Relaxed surfaces of TiCrN2 (I41/amd)

Miller indices refer to the conventional cell with roughly a = 4.2 Å, c = 8.4 Å. A slab's termination, or an adsorbate's site, needn't be the most stable one. Unless it was free, the lattice is the bulk crystal's, which may come from another functional.

A (100) slab (10 Cr, 20 N and 10 Ti atoms, net moment 26 μB), relaxed in r2SCAN:
40
Lattice="4.201 0 0 0 8.3499 0 0 0 23.102" pbc="T T F"
N 0 2.09 7.328
Cr 0 4.167 7.331
N 2.1 4.154 7.333
N 0 6.284 7.333
Cr 2.1 6.27 7.331
N 2.1 8.348 7.328
Ti 2.1 2.118 7.469
Ti 0 8.32 7.469
N 0 0.027 9.433
Cr 0 2.113 9.44
N 2.1 2.06 9.433
N 0 4.158 9.438
Ti 2.1 4.211 9.442
Ti 0 6.227 9.442
N 2.1 6.279 9.438
Cr 2.1 8.325 9.44
N 0 2.112 11.551
Ti 2.1 2.096 11.551
Cr 0 4.181 11.551
N 2.1 4.197 11.551
N 0 6.24 11.551
Cr 2.1 6.257 11.551
Ti 0 8.341 11.551
N 2.1 8.325 11.551
N 0 0.027 13.669
Cr 0 2.113 13.662
N 2.1 2.06 13.669
N 0 4.158 13.664
Ti 2.1 4.211 13.66
Ti 0 6.227 13.66
N 2.1 6.279 13.664
Cr 2.1 8.325 13.662
Ti 2.1 2.118 15.633
Ti 0 8.32 15.633
N 0 2.09 15.774
Cr 0 4.167 15.771
N 2.1 4.154 15.769
N 0 6.284 15.769
Cr 2.1 6.27 15.771
N 2.1 8.348 15.774

A (001) slab (6 Cr, 12 N and 6 Ti atoms, net moment 14.4 μB), relaxed in r2SCAN:
24
Lattice="4.201 0 0 0 4.201 0 0 0 25.1863" pbc="T T F"
N 0 2.1 7.335
N 2.1 0 7.374
Cr 2.1 2.1 7.418
Ti 0 0 7.474
N 0 0 9.449
N 2.1 2.1 9.432
Cr 2.1 0 9.469
Ti 0 2.1 9.466
Cr 0 0 11.541
N 2.1 0 11.539
N 0 2.1 11.585
Ti 2.1 2.1 11.561
N 0 0 13.601
Ti 2.1 0 13.625
Cr 0 2.1 13.645
N 2.1 2.1 13.648
Ti 0 0 15.721
N 0 2.1 15.737
Cr 2.1 2.1 15.718
N 2.1 0 15.754
Ti 0 2.1 17.712
Cr 2.1 0 17.769
N 2.1 2.1 17.812
N 0 0 17.851

A (105) slab (14 Cr, 28 N and 14 Ti atoms, net moment 37.4 μB), relaxed in r2SCAN:
56
Lattice="4.201 0 0 -2.1005 11.3018 0 0 0 25.2206" pbc="T T F"
N 0 2.121 7.446
Cr 2.1 2.193 7.47
N 2.1 6.856 7.733
Ti 0 6.79 7.883
N 2.1 0.298 8.191
Ti 0 0.342 8.296
N 0 5.038 8.576
Cr 2.1 5.009 8.577
Cr 0 9.687 8.84
N 2.1 9.709 8.958
Ti 0 3.104 9.139
N 2.1 3.043 9.237
Ti 2.1 7.805 9.541
N 0 7.721 9.631
N 0 1.119 10.099
Cr 2.1 1.096 10.117
N 2.1 5.79 10.439
Cr 0 5.791 10.507
Ti 2.1 10.435 10.933
N 0 10.481 10.923
Ti 2.1 3.824 11.243
N 0 3.845 11.257
Cr 0 8.517 11.607
N 2.1 8.533 11.66
Cr 0 1.907 12.025
N 2.1 1.897 12.041
N 0 6.564 12.376
Ti 2.1 6.579 12.367
N 2.1 11.268 12.845
Ti 0 11.253 12.854
Cr 0 4.624 13.195
N 2.1 4.634 13.18
N 0 9.299 13.561
Cr 2.1 9.316 13.614
N 0 2.686 13.963
Ti 2.1 2.706 13.977
Ti 0 7.398 14.287
N 2.1 7.351 14.297
Cr 0 0.74 14.713
N 2.1 0.74 14.782
N 0 5.412 15.121
Cr 2.1 5.434 15.103
N 2.1 10.111 15.589
Ti 0 10.027 15.68
N 2.1 3.488 15.983
Ti 0 3.426 16.081
N 0 8.123 16.262
Cr 2.1 8.146 16.38
N 0 1.492 16.644
Cr 2.1 1.522 16.643
Ti 0 6.189 16.924
N 2.1 6.232 17.029
Ti 2.1 11.043 17.337
N 0 10.976 17.488
Cr 2.1 4.337 17.75
N 0 4.409 17.775

A (101) slab (6 Cr, 12 N and 6 Ti atoms, net moment 16.5 μB), relaxed in r2SCAN:
24
Lattice="4.201 0 0 -2.1005 4.6736 0 0 0 25.0421" pbc="T T F"
Cr 0 1.117 7.375
N 2.1 1.038 7.452
N 0 2.794 8.329
Ti 2.1 2.724 8.438
Ti 0 4.626 9.078
N 2.1 4.668 9.235
Cr 0 1.842 10.19
N 2.1 1.874 10.182
N 0 3.695 11.108
Cr 2.1 3.728 11.122
Ti 2.1 0.895 12.035
N 0 0.878 12.051
Ti 0 2.765 13.007
N 2.1 2.781 12.991
N 0 4.638 13.934
Cr 2.1 4.605 13.92
N 0 1.786 14.86
Cr 2.1 1.817 14.852
N 2.1 3.665 15.807
Ti 0 3.707 15.964
Ti 0 0.935 16.604
N 2.1 0.866 16.713
N 0 2.621 17.59
Cr 2.1 2.543 17.667
